Relaxed surfaces of GeMn2O6 (Pmma)

Miller indices refer to the conventional cell with roughly a = 6.2 Å, b = 2.9 Å, c = 18.7 Å. A slab's termination, or an adsorbate's site, needn't be the most stable one. Unless it was free, the lattice is the bulk crystal's, which may come from another functional.

A (001) slab with H2O added as an adsorbate (8 Ge, 2 H, 16 Mn and 49 O atoms), relaxed in r2SCAN with the first 22 atoms held:
75
Lattice="5.7288 0 0 0 6.2126 0 0 0 32.2427" pbc="T T F"
O 2.86 1.557 5.89
O 5.725 1.558 5.89
O 1.428 3.489 6.949
O 4.293 3.489 6.949
Mn 1.428 1.558 7.005
Mn 4.293 1.558 7.005
O 1.428 5.84 6.95
O 4.293 5.84 6.95
Mn 2.86 4.664 7.189
Mn 5.725 4.664 7.189
O 2.86 1.558 8.307
O 5.725 1.558 8.307
O 2.86 4.662 8.971
O 5.725 4.662 8.971
Mn 2.86 1.556 10.129
Mn 5.725 1.556 10.129
O 1.428 0.334 10.182
O 4.293 0.334 10.182
O 1.428 2.779 10.184
O 4.293 2.779 10.184
Mn 1.428 4.663 10.216
Mn 4.293 4.663 10.216
O 2.86 4.666 11.401
O 5.725 4.666 11.401
O 2.86 1.562 12.089
O 5.725 1.562 12.09
Ge 1.429 1.566 13.275
Ge 4.291 1.566 13.275
O 1.426 3.471 13.311
O 4.29 3.471 13.311
Ge 5.725 4.671 13.349
O 1.43 5.872 13.313
O 4.294 5.872 13.313
Ge 2.86 4.671 13.351
O 2.86 1.571 14.51
O 5.724 1.571 14.507
O 2.86 4.67 15.241
O 5.724 4.671 15.238
O 1.425 0.368 16.425
O 4.291 0.368 16.424
Ge 2.86 1.569 16.407
Ge 5.724 1.568 16.394
O 1.428 2.772 16.445
O 4.295 2.772 16.444
Ge 1.426 4.677 16.471
Ge 4.294 4.678 16.47
O 2.86 4.691 17.658
O 5.724 4.693 17.659
O 2.861 1.54 18.343
O 5.724 1.535 18.343
Mn 1.415 1.557 19.534
Mn 4.307 1.558 19.535
O 1.432 3.443 19.516
O 4.302 3.442 19.521
Mn 2.86 4.654 19.598
Mn 5.725 4.656 19.615
O 1.423 5.881 19.602
O 4.283 5.881 19.603
O 2.857 1.615 20.747
O 5.728 1.598 20.792
O 2.857 4.553 21.44
O 5.727 4.576 21.445
Mn 2.864 1.529 22.506
O 4.265 0.319 22.628
Mn 5.721 1.496 22.646
O 1.483 0.318 22.65
Mn 1.439 4.621 22.725
Mn 4.277 4.622 22.722
O 4.27 2.693 22.829
O 1.43 2.683 22.869
O 2.86 4.664 23.858
O 5.723 4.744 23.88
H 5.704 0.031 24.532
O 5.654 1.048 24.614
H 0.719 1.351 25.071

A (001) slab with H2O added as an adsorbate (8 Ge, 2 H, 16 Mn and 49 O atoms), relaxed in r2SCAN with the first 22 atoms held:
75
Lattice="5.7288 0 0 0 6.2126 0 0 0 32.2427" pbc="T T F"
O 2.86 1.557 5.89
O 5.725 1.558 5.89
O 1.428 3.489 6.949
O 4.293 3.489 6.949
Mn 1.428 1.558 7.005
Mn 4.293 1.558 7.005
O 1.428 5.84 6.95
O 4.293 5.84 6.95
Mn 2.86 4.664 7.189
Mn 5.725 4.664 7.189
O 2.86 1.558 8.307
O 5.725 1.558 8.307
O 2.86 4.662 8.971
O 5.725 4.662 8.971
Mn 2.86 1.556 10.129
Mn 5.725 1.556 10.129
O 1.428 0.334 10.182
O 4.293 0.334 10.182
O 1.428 2.779 10.184
O 4.293 2.779 10.184
Mn 1.428 4.663 10.216
Mn 4.293 4.663 10.216
O 2.86 4.662 11.4
O 5.725 4.662 11.4
O 2.861 1.555 12.089
O 5.725 1.555 12.088
Ge 1.427 1.553 13.276
Ge 4.294 1.553 13.276
O 1.428 3.46 13.31
O 4.293 3.46 13.31
Ge 2.861 4.66 13.341
Ge 5.725 4.661 13.346
O 1.428 5.861 13.308
O 4.293 5.861 13.308
O 2.861 1.551 14.506
O 5.725 1.55 14.511
O 2.861 4.665 15.23
O 5.725 4.665 15.237
O 1.431 0.349 16.435
O 4.291 0.35 16.435
Ge 2.861 1.556 16.392
Ge 5.725 1.555 16.416
O 1.43 2.76 16.418
O 4.292 2.76 16.419
Ge 1.434 4.66 16.457
Ge 4.288 4.66 16.458
O 5.725 4.651 17.65
O 2.86 4.649 17.654
O 2.86 1.583 18.325
O 5.726 1.578 18.333
Mn 1.453 1.566 19.532
Mn 4.269 1.568 19.53
O 1.431 5.889 19.523
O 4.292 5.89 19.52
O 1.424 3.46 19.584
O 4.296 3.461 19.582
Mn 2.861 4.679 19.607
Mn 5.725 4.679 19.553
O 5.723 1.524 20.739
O 2.863 1.543 20.763
O 5.722 4.761 21.434
O 2.864 4.737 21.451
Mn 0.001 1.59 22.501
O 1.386 2.805 22.648
O 4.346 2.805 22.647
Mn 2.858 1.614 22.726
Mn 1.379 4.705 22.684
Mn 4.341 4.7 22.689
O 1.398 0.402 22.774
O 4.314 0.415 22.833
O 5.725 4.672 23.839
O 2.862 4.63 23.933
H 2.861 3.763 24.402
O 2.788 1.886 24.534
H 3.433 1.317 24.974

A (001) slab with NH3 added as an adsorbate (8 Ge, 3 H, 16 Mn, 1 N and 48 O atoms), relaxed in r2SCAN with the first 22 atoms held:
76
Lattice="5.7288 0 0 0 6.2126 0 0 0 32.2427" pbc="T T F"
O 2.86 1.557 5.89
O 5.725 1.558 5.89
O 1.428 3.489 6.949
O 4.293 3.489 6.949
Mn 1.428 1.558 7.005
Mn 4.293 1.558 7.005
O 1.428 5.84 6.95
O 4.293 5.84 6.95
Mn 2.86 4.664 7.189
Mn 5.725 4.664 7.189
O 2.86 1.558 8.307
O 5.725 1.558 8.307
O 2.86 4.662 8.971
O 5.725 4.662 8.971
Mn 2.86 1.556 10.129
Mn 5.725 1.556 10.129
O 1.428 0.334 10.182
O 4.293 0.334 10.182
O 1.428 2.779 10.184
O 4.293 2.779 10.184
Mn 1.428 4.663 10.216
Mn 4.293 4.663 10.216
O 2.86 4.663 11.401
O 5.725 4.663 11.401
O 2.86 1.554 12.087
O 5.725 1.554 12.087
Ge 1.429 1.554 13.272
Ge 4.291 1.554 13.272
O 1.428 3.459 13.309
O 4.293 3.459 13.309
Ge 2.86 4.66 13.349
Ge 5.725 4.66 13.347
O 1.428 5.861 13.31
O 4.293 5.861 13.31
O 2.86 1.553 14.508
O 5.725 1.553 14.504
O 2.86 4.659 15.238
O 5.725 4.659 15.235
O 1.427 0.349 16.43
O 4.294 0.349 16.43
Ge 2.86 1.552 16.403
Ge 5.725 1.553 16.387
O 1.427 2.755 16.428
O 4.294 2.755 16.428
Ge 1.427 4.658 16.467
Ge 4.294 4.658 16.467
O 2.86 4.657 17.656
O 5.725 4.656 17.657
O 2.86 1.556 18.333
O 5.725 1.557 18.33
Mn 1.411 1.553 19.522
Mn 4.31 1.553 19.522
O 1.427 3.441 19.566
O 4.292 3.441 19.566
Mn 2.86 4.662 19.599
Mn 5.725 4.661 19.612
O 1.427 5.879 19.552
O 4.295 5.879 19.552
O 2.861 1.542 20.733
O 5.725 1.544 20.775
O 2.86 4.683 21.444
O 5.725 4.677 21.448
Mn 2.861 1.559 22.488
Mn 5.725 1.566 22.649
O 1.461 2.749 22.736
O 4.261 2.748 22.739
Mn 1.437 4.669 22.731
Mn 4.284 4.669 22.731
O 1.452 0.38 22.788
O 4.268 0.38 22.785
O 5.725 4.638 23.883
O 2.86 4.661 23.873
N 5.725 1.728 24.677
H 5.724 2.74 24.839
H 0.82 1.284 25.063
H 4.9 1.284 25.063

A (001) slab (8 Ge, 16 Mn and 48 O atoms), relaxed in r2SCAN with the first 22 atoms held:
72
Lattice="5.7288 0 0 0 6.2126 0 0 0 32.2427" pbc="T T F"
O 2.86 1.557 5.89
O 5.725 1.558 5.89
O 1.428 3.489 6.949
O 4.293 3.489 6.949
Mn 1.428 1.558 7.005
Mn 4.293 1.558 7.005
O 1.428 5.84 6.95
O 4.293 5.84 6.95
Mn 2.86 4.664 7.189
Mn 5.725 4.664 7.189
O 2.86 1.558 8.307
O 5.725 1.558 8.307
O 2.86 4.662 8.971
O 5.725 4.662 8.971
Mn 2.86 1.556 10.129
Mn 5.725 1.556 10.129
O 1.428 0.334 10.182
O 4.293 0.334 10.182
O 1.428 2.779 10.184
O 4.293 2.779 10.184
Mn 1.428 4.663 10.216
Mn 4.293 4.663 10.216
O 2.86 4.663 11.401
O 5.725 4.663 11.401
O 2.86 1.556 12.087
O 5.725 1.556 12.087
Ge 1.428 1.556 13.271
Ge 4.293 1.556 13.271
O 1.428 3.461 13.309
O 4.293 3.461 13.309
Ge 2.86 4.663 13.349
Ge 5.725 4.663 13.349
O 1.428 5.864 13.31
O 4.293 5.864 13.31
O 2.86 1.556 14.505
O 5.725 1.556 14.505
O 2.86 4.663 15.236
O 5.725 4.662 15.236
O 1.428 0.355 16.433
O 4.292 0.355 16.433
Ge 2.86 1.556 16.393
Ge 5.725 1.556 16.393
O 1.428 2.757 16.432
O 4.293 2.757 16.433
Ge 1.428 4.663 16.47
Ge 4.293 4.663 16.47
O 2.86 4.662 17.654
O 5.725 4.662 17.655
O 2.86 1.557 18.342
O 5.725 1.557 18.342
Mn 1.428 1.557 19.526
Mn 4.293 1.557 19.526
O 1.428 3.441 19.559
O 4.292 3.441 19.559
Mn 2.86 4.663 19.612
Mn 5.725 4.663 19.612
O 1.428 5.885 19.557
O 4.293 5.885 19.558
O 2.86 1.556 20.772
O 5.725 1.556 20.772
O 2.86 4.665 21.435
O 5.725 4.664 21.435
Mn 2.86 1.558 22.554
Mn 5.725 1.558 22.555
Mn 1.428 4.664 22.737
Mn 4.293 4.664 22.737
O 1.428 0.382 22.795
O 4.293 0.382 22.795
O 1.428 2.733 22.793
O 4.293 2.734 22.793
O 2.86 4.664 23.851
O 5.725 4.663 23.851
